Relaxed surfaces of Cd2Te4ZnMgBr4Li4 (Pmc21)

Miller indices refer to the conventional cell with roughly a = 4.5 Å, b = 29.7 Å, c = 7.2 Å. A slab's termination, or an adsorbate's site, needn't be the most stable one. Unless it was free, the lattice is the bulk crystal's, which may come from another functional.

A (010) slab (8 Br, 4 Cd, 8 Li, 2 Mg, 8 Te and 2 Zn atoms), relaxed in r2SCAN with the first 20 atoms held:
32
Lattice="4.4263 0 0 0 7.2266 0 0 0 41.9055" pbc="T T F"
Li 2.213 6.836 11.608
Br 2.213 4.168 11.746
Br 2.213 0.599 13.932
Li 2.213 3.202 14.126
Li 0 6.937 14.994
Br 0 4.267 15.193
Te 0 0.788 17.48
Mg 0 3.503 17.755
Cd 2.213 0.05 19.018
Te 2.213 4.437 19.104
Zn 2.213 3.604 21.629
Te 2.213 0.984 21.673
Te 0 4.423 22.855
Cd 0 0 23.087
Cd 0 3.613 25.561
Te 0 0.81 25.793
Te 2.213 4.597 26.975
Zn 2.213 7.218 27.019
Te 2.213 0.823 29.544
Cd 2.213 3.664 29.63
Br 2.213 0.477 7.304
Li 2.213 2.883 7.776
Li 0 6.848 8.216
Br 0 4.071 8.311
Br 0 0.553 10.64
Li 0 3.192 10.741
Mg 0 7.082 30.85
Te 0 4.37 31.2
Br 0 0.552 33.409
Li 0 3.31 33.796
Li 2.213 6.361 33.85
Br 2.213 4.111 34.775

A (010) slab (8 Br, 4 Cd, 8 Li, 2 Mg, 8 Te and 2 Zn atoms), relaxed in r2SCAN:
32
Lattice="4.4263 0 0 0 7.2266 0 0 0 41.837" pbc="T T F"
Br 0 0.526 7.215
Li 0 2.919 7.767
Li 2.213 6.906 8.139
Br 2.213 4.114 8.353
Br 2.213 0.63 10.534
Li 2.213 3.218 10.778
Li 0 6.977 11.572
Br 0 4.293 11.797
Te 0 0.812 14.072
Mg 0 3.523 14.362
Cd 2.213 0.08 15.613
Te 2.213 4.465 15.702
Zn 2.213 3.628 18.223
Te 2.213 1.01 18.269
Te 0 4.448 19.449
Cd 0 0.024 19.683
Cd 0 3.637 22.154
Te 0 0.835 22.388
Zn 2.213 0.015 23.614
Te 2.213 4.623 23.568
Te 2.213 0.852 26.135
Cd 2.213 3.693 26.224
Mg 0 7.136 27.475
Te 0 4.426 27.765
Br 0 0.679 30.04
Li 0 3.364 30.265
Li 2.213 6.831 31.059
Br 2.213 4.243 31.303
Br 2.213 0.5 33.484
Li 2.213 3.293 33.698
Li 0 6.532 34.07
Br 0 4.139 34.622

A (100) slab (24 Br, 12 Cd, 24 Li, 6 Mg, 24 Te and 6 Zn atoms), relaxed in r2SCAN with the first 32 atoms held:
96
Lattice="7.2266 0 0 0 29.7121 0 0 0 25.4458" pbc="T T F"
Te 4.597 2.651 11.616
Zn 7.218 2.695 11.616
Te 0.823 5.22 11.616
Cd 3.664 5.306 11.616
Li 6.815 10.198 11.616
Br 4.212 10.392 11.616
Br 0.555 12.578 11.616
Li 3.223 12.716 11.616
Li 6.836 16.996 11.616
Br 4.168 17.134 11.616
Br 0.599 19.32 11.616
Li 3.202 19.514 11.616
Cd 0.05 24.406 11.616
Te 4.437 24.492 11.616
Zn 3.604 27.017 11.616
Te 0.984 27.061 11.616
Cd 3.613 1.237 13.829
Te 0.81 1.469 13.829
Mg 7.116 6.569 13.829
Te 4.402 6.844 13.829
Br 0.654 9.131 13.829
Li 3.323 9.33 13.829
Li 6.826 13.619 13.829
Br 4.167 13.729 13.829
Br 0.554 15.984 13.829
Li 3.213 16.093 13.829
Li 6.937 20.382 13.829
Br 4.267 20.581 13.829
Te 0.788 22.869 13.829
Mg 3.503 23.143 13.829
Te 4.423 28.243 13.829
Cd 0 28.475 13.829
Te 4.578 2.357 6.818
Te 0.965 27.355 6.818
Te 0.727 5.223 6.893
Te 4.341 24.49 6.893
Br 4.199 10.311 7.442
Br 0.585 19.401 7.442
Br 0.568 12.515 7.501
Br 4.182 17.197 7.501
Cd 3.348 4.693 7.608
Cd 6.961 25.019 7.608
Zn 6.898 3.018 7.688
Zn 3.284 26.694 7.688
Li 6.618 10.395 7.791
Li 3.001 12.38 7.826
Li 6.614 17.332 7.826
Li 3.005 19.317 7.791
Cd 3.688 1.319 9.27
Mg 7.167 6.405 9.263
Te 4.417 6.654 9.259
Te 0.804 23.058 9.259
Mg 3.554 23.307 9.263
Cd 0.075 28.393 9.27
Te 0.831 1.449 9.434
Te 4.445 28.264 9.434
Br 0.646 8.979 9.539
Li 3.327 9.158 9.483
Li 6.818 13.639 9.495
Br 4.204 13.755 9.543
Br 0.59 15.957 9.543
Li 3.205 16.073 9.495
Li 6.94 20.554 9.483
Br 4.26 20.733 9.539
Li 6.822 10.215 15.929
Br 0.594 12.538 15.896
Br 4.208 17.174 15.896
Li 3.209 19.497 15.929
Br 4.245 10.307 15.973
Li 3.239 12.625 15.957
Li 6.853 17.087 15.957
Br 0.631 19.405 15.973
Zn 0.005 2.618 16.107
Te 4.582 2.684 16.068
Te 0.815 5.195 16.057
Te 4.429 24.517 16.057
Te 0.969 27.028 16.068
Zn 3.618 27.094 16.107
Cd 3.692 5.415 16.213
Cd 0.079 24.297 16.213
Li 3.178 8.727 17.638
Li 6.593 13.913 17.619
Li 2.98 15.799 17.619
Li 6.792 20.985 17.638
Cd 3.311 0.868 17.759
Mg 6.741 6.81 17.826
Mg 3.127 22.902 17.826
Cd 6.924 28.844 17.759
Br 0.668 9.069 17.922
Br 4.281 20.643 17.922
Br 4.174 13.709 17.994
Br 0.561 16.003 17.994
Te 0.738 1.596 18.409
Te 4.351 28.116 18.409
Te 4.264 6.534 18.706
Te 0.65 23.178 18.706

A (140) slab (24 Br, 12 Cd, 24 Li, 6 Mg, 24 Te and 6 Zn atoms), relaxed in r2SCAN with the first 32 atoms held:
96
Lattice="7.2266 0 0 0 34.5873 0 0 0 23.932" pbc="T T F"
Li 6.937 24.307 10.992
Br 4.267 24.478 11.094
Li 6.836 20.265 11.16
Br 4.168 20.383 11.231
Cd 0.05 28.896 11.151
Te 4.437 28.97 11.195
Te 4.423 33.325 11.214
Li 6.826 16.231 11.333
Cd 0 33.525 11.333
Te 4.597 3.41 11.422
Zn 7.218 3.448 11.444
Br 4.167 16.325 11.389
Mg 7.116 7.909 11.526
Li 6.815 12.159 11.483
Br 4.212 12.326 11.582
Te 4.402 8.145 11.667
Te 0.788 26.443 12.265
Br 0.599 22.262 12.35
Li 3.202 22.428 12.449
Mg 3.503 26.679 12.406
Br 0.554 18.262 12.543
Zn 3.604 31.139 12.488
Te 0.984 31.177 12.51
Cd 3.613 1.063 12.599
Li 3.213 18.356 12.599
Te 0.81 1.262 12.718
Te 0.823 5.617 12.737
Br 0.555 14.204 12.701
Cd 3.664 5.691 12.781
Br 0.654 10.109 12.838
Li 3.223 14.322 12.772
Li 3.323 10.281 12.94
Te 4.226 31.343 7.1
Te 4.231 1.033 7.23
Te 4.467 5.697 7.277
Te 4.168 10.25 7.334
Br 4.2 26.715 7.627
Br 4.093 22.469 7.674
Br 4.09 18.332 7.759
Br 4.112 14.305 7.935
Cd 6.803 31.249 7.938
Li 6.495 22.326 7.965
Li 6.616 26.539 7.992
Cd 6.788 1.234 8.073
Mg 6.643 10.05 8.16
Li 6.472 18.231 8.156
Zn 6.767 5.682 8.281
Li 6.49 14.188 8.255
Te 0.776 28.806 8.4
Mg 3.529 29.09 8.549
Br 0.543 24.38 8.585
Zn 3.703 33.436 8.617
Cd 3.754 3.386 8.697
Li 3.2 24.59 8.665
Te 0.994 33.521 8.668
Br 0.502 20.302 8.78
Li 3.216 20.412 8.813
Te 0.856 3.542 8.939
Te 0.84 7.859 8.912
Cd 3.797 7.938 8.868
Br 0.514 16.228 8.962
Li 3.217 16.346 8.989
Br 0.575 12.164 9.109
Li 3.437 12.193 9.078
Br 4.188 22.423 14.823
Li 6.83 18.241 14.943
Li 7.051 22.394 14.854
Br 4.127 18.359 14.97
Te 4.453 26.729 15.02
Te 4.47 31.046 14.993
Li 6.829 14.176 15.119
Cd 0.184 26.649 15.064
Br 4.115 14.286 15.152
Cd 0.14 31.202 15.235
Te 4.607 1.066 15.264
Zn 0.09 1.151 15.315
Li 6.813 9.998 15.267
Br 4.156 10.207 15.347
Mg 7.142 5.497 15.383
Te 4.39 5.782 15.532
Li 2.877 20.4 15.677
Zn 3.154 28.906 15.651
Li 2.859 16.357 15.776
Mg 3.03 24.537 15.772
Li 3.003 8.048 15.94
Cd 3.174 33.353 15.859
Cd 3.19 3.339 15.994
Li 2.882 12.261 15.967
Br 0.499 20.282 15.997
Br 0.476 16.255 16.173
Br 0.586 7.872 16.305
Br 0.48 12.118 16.258
Te 0.554 24.337 16.598
Te 0.854 28.89 16.655
Te 0.617 33.554 16.702
Te 0.613 3.245 16.832

A (110) slab (24 Br, 12 Cd, 24 Li, 6 Mg, 24 Te and 6 Zn atoms), relaxed in r2SCAN with the first 36 atoms held:
96
Lattice="7.2266 0 0 0 30.04 0 0 0 27.3056" pbc="T T F"
Zn 3.604 27.048 11.353
Te 0.984 27.092 11.36
Li 6.826 13.471 11.568
Br 4.167 13.579 11.584
Br 0.554 15.809 11.916
Li 3.213 15.917 11.932
Te 4.597 2.296 12.141
Zn 7.218 2.339 12.147
Te 0.823 4.837 12.519
Cd 3.664 4.922 12.532
Li 6.937 20.16 12.565
Br 4.267 20.357 12.594
Te 0.788 22.619 12.931
Mg 3.503 22.891 12.971
Li 6.815 9.76 13.253
Br 4.212 9.952 13.281
Br 0.555 12.115 13.604
Li 3.223 12.251 13.624
Te 4.423 27.935 13.723
Cd 0 28.164 13.757
Cd 3.613 0.571 14.122
Te 0.81 0.801 14.156
Li 6.836 16.485 14.255
Br 4.168 16.621 14.275
Br 0.599 18.783 14.597
Li 3.202 18.975 14.626
Mg 7.116 5.845 14.907
Te 4.402 6.117 14.948
Br 0.654 8.379 15.285
Li 3.323 8.576 15.314
Cd 0.05 23.814 15.346
Te 4.437 23.899 15.359
Te 0.984 26.44 15.738
Zn 3.604 26.396 15.731
Li 6.826 12.818 15.946
Br 4.167 12.926 15.962
Te 4.535 2.655 7.402
Br 4.163 14.087 7.509
Br 0.553 16.339 7.835
Te 0.709 5.519 7.857
Li 6.574 14.217 7.91
Li 2.973 16.092 8.182
Te 0.65 23.664 8.165
Zn 6.841 3.243 8.319
Cd 3.318 4.855 8.515
Br 4.283 21.018 8.551
Li 6.792 21.332 8.902
Mg 3.128 23.235 8.969
Br 4.194 10.39 9.113
Te 4.287 28.447 9.212
Li 3.264 12.649 9.345
Br 0.568 12.57 9.394
Li 6.587 10.385 9.458
Cd 3.766 1.13 9.663
Te 0.871 1.466 9.797
Cd 6.856 29.009 9.877
Li 6.84 17.197 9.968
Br 4.2 17.285 10.043
Br 0.623 19.5 10.293
Mg 7.144 6.339 10.371
Te 4.397 6.595 10.395
Li 3.203 19.585 10.352
Cd 0.11 24.411 10.799
Br 0.637 8.845 11.025
Li 3.311 9.049 11.004
Te 4.445 24.547 10.964
Br 0.579 15.142 16.155
Li 3.2 15.255 16.226
Te 4.582 1.674 16.546
Zn 0.002 1.549 16.589
Te 0.8 4.131 16.901
Li 6.932 19.687 16.887
Br 4.254 19.872 16.857
Cd 3.67 4.354 17.092
Li 6.831 9.246 17.543
Li 2.952 11.446 17.529
Te 0.791 22.128 17.477
Mg 3.541 22.374 17.503
Br 4.203 9.298 17.615
Br 0.539 11.52 17.83
Li 6.603 16.259 18.049
Cd 3.255 29.767 18.001
Te 4.482 27.257 18.089
Cd 0.152 27.55 18.236
Br 4.171 16.085 18.364
Li 2.993 18.225 18.381
Te 0.684 0.223 18.733
Br 0.575 18.246 18.737
Mg 6.731 5.502 18.871
Li 3.147 7.418 18.958
Br 0.651 7.721 19.295
Cd 6.937 23.842 19.377
Zn 3.236 25.472 19.564
Te 4.254 5.108 19.711
Te 4.324 23.19 20.02
Te 0.929 26.036 20.498
